Relaxed crystal structures

B2As4O9 (P63), relaxed in r2SCAN+rVV10:
{"group": "P6_3", "cell": {"a": 8.192, "c": 7.801}, "sites": [["As", "2a", 0, 0, 0.131], ["As", "6c", 0.3514, 0.3362, 0.3469], ["B", "2b", "1/3", "2/3", 0.266], ["B", "2b", "1/3", "2/3", 0.6995], ["O", "6c", 0.1303, 0.2176, 0.2424], ["O", "6c", 0.4766, 0.2715, 0.1968], ["O", "6c", 0.4253, 0.5655, 0.2637]]}

BaZr(AsO4)2 (C2/m), relaxed in r2SCAN+rVV10:
{"group": "C2/m", "cell": {"a": 8.472, "b": 5.585, "c": 7.941, "beta": 94.28}, "sites": [["Ba", "2c", 0, 0, 0.5], ["Zr", "2a", 0, 0, 0], ["As", "4i", 0.3744, 0, 0.2183], ["O", "4i", 0.2391, 0, 0.0525], ["O", "4i", 0.3098, 0, 0.4102], ["O", "8j", 0.4877, 0.2477, 0.1955]]}

Si6B2As4O21 (P3), relaxed in r2SCAN+rVV10:
{"group": "P3", "cell": {"a": 8.345, "c": 7.547}, "sites": [["As", "1a", 0, 0, 0.403], ["As", "3d", 0.3045, 0.0025, 0.8879], ["B", "1b", "1/3", "2/3", 0.1943], ["B", "1c", "2/3", "1/3", 0.2186], ["Si", "3d", 0.3603, 0.3626, 0.3002], ["Si", "3d", 0.3597, 0.3629, 0.7067], ["O", "3d", 0.1451, 0.205, 0.2788], ["O", "3d", 0.4831, 0.279, 0.2187], ["O", "3d", 0.3995, 0.5465, 0.1911], ["O", "3d", 0.4215, 0.4235, 0.5032], ["O", "3d", 0.5351, 0.4614, 0.84], ["O", "3d", 0.2004, 0.4138, 0.7542], ["O", "3d", 0.2756, 0.1404, 0.7224]]}

KHf2(AsO4)3 (R-3c), relaxed in r2SCAN+rVV10:
{"group": "R-3c", "cell": {"a": 9.057, "c": 24.347}, "sites": [["K", "6b", 0, 0, 0], ["Hf", "12c", 0, 0, 0.1472], ["As", "18e", 0.2845, 0, 0.25], ["O", "36f", 0.1607, -0.0447, 0.1943], ["O", "36f", 0.1904, 0.1619, 0.094]]}

Si3As2O9 (I-43m), relaxed in r2SCAN+rVV10:
{"group": "I-43m", "cell": {"a": 8.938}, "sites": [["Si", "12d", 0.25, 0.5, 0], ["O", "24g", 0.1486, 0.1486, 0.4883], ["As", "8c", 0.1275, 0.1275, 0.1275], ["O", "12e", 0.2168, 0, 0]]}

Si4B2As4O17 (Cm), relaxed in r2SCAN+rVV10:
{"group": "Cm", "cell": {"a": 8.633, "b": 13.044, "c": 7.417, "beta": 125.35}, "sites": [["Si", "4b", 0, 0.1209, 0], ["Si", "4b", 0.1207, 0.2493, 0.74], ["B", "4b", 0.2416, 0.1718, 0.4761], ["As", "2a", 0.5929, 0, 0.944], ["As", "2a", 0.893, 0, 0.4761], ["As", "4b", 0.4967, 0.1227, 0.2439], ["O", "2a", 0.4102, 0, 0.2542], ["O", "2a", 0.8268, 0, 0.1991], ["O", "2a", 0.9689, 0, 0.9443], ["O", "4b", 0.0977, 0.1679, 0.8861], ["O", "4b", 0.1412, 0.1417, 0.2612], ["O", "4b", 0.1473, 0.1871, 0.571], ["O", "4b", 0.2468, 0.3953, 0.4548], ["O", "4b", 0.2977, 0.3244, 0.9001], ["O", "4b", 0.4343, 0.1796, 0.5924], ["O", "4b", 0.4954, 0.1053, 0.0032]]}

Si8B2As4O25 (R3), relaxed in r2SCAN+rVV10:
{"group": "R3", "cell": {"a": 9.029, "c": 23.923}, "sites": [["Si", "9b", 0.3091, 0.1974, 0.0393], ["Si", "9b", 0.1126, 0.3196, 0.9634], ["Si", "3a", 0, 0, 0.8897], ["Si", "3a", 0, 0, 0.7559], ["B", "3a", 0, 0, 0.0887], ["B", "3a", 0, 0, 0.2772], ["O", "3a", 0, 0, 0.8228], ["O", "9b", 0.4925, 0.3195, 0.0667], ["O", "9b", 0.1836, 0.5141, 0.9433], ["O", "9b", 0.1744, 0.0855, 0.088], ["O", "9b", 0.0851, 0.1954, 0.9111], ["O", "9b", 0.2483, 0.3125, 0.006], ["O", "9b", 0.3223, 0.0657, -0.0037], ["As", "3a", 0, 0, 0.5859], ["As", "9b", 0.0407, 0.2221, 0.4763], ["O", "9b", 0.0365, 0.1899, 0.5503], ["O", "9b", 0.1898, 0.1546, 0.4569]]}

Si6B2As4O21 (P3), relaxed in r2SCAN:
{"group": "P3", "cell": {"a": 8.422, "c": 7.752}, "sites": [["As", "1a", 0, 0, 0.4055], ["As", "3d", 0.3071, 0.0009, 0.8898], ["B", "1b", "1/3", "2/3", 0.2163], ["B", "1c", "2/3", "1/3", 0.2325], ["Si", "3d", 0.3593, 0.361, 0.3129], ["Si", "3d", 0.3563, 0.3588, 0.7126], ["O", "3d", 0.1477, 0.2022, 0.2857], ["O", "3d", 0.4863, 0.2855, 0.2317], ["O", "3d", 0.3971, 0.5461, 0.213], ["O", "3d", 0.4137, 0.4129, 0.513], ["O", "3d", 0.5322, 0.4623, 0.8393], ["O", "3d", 0.1988, 0.41, 0.7578], ["O", "3d", 0.2753, 0.1394, 0.734]]}
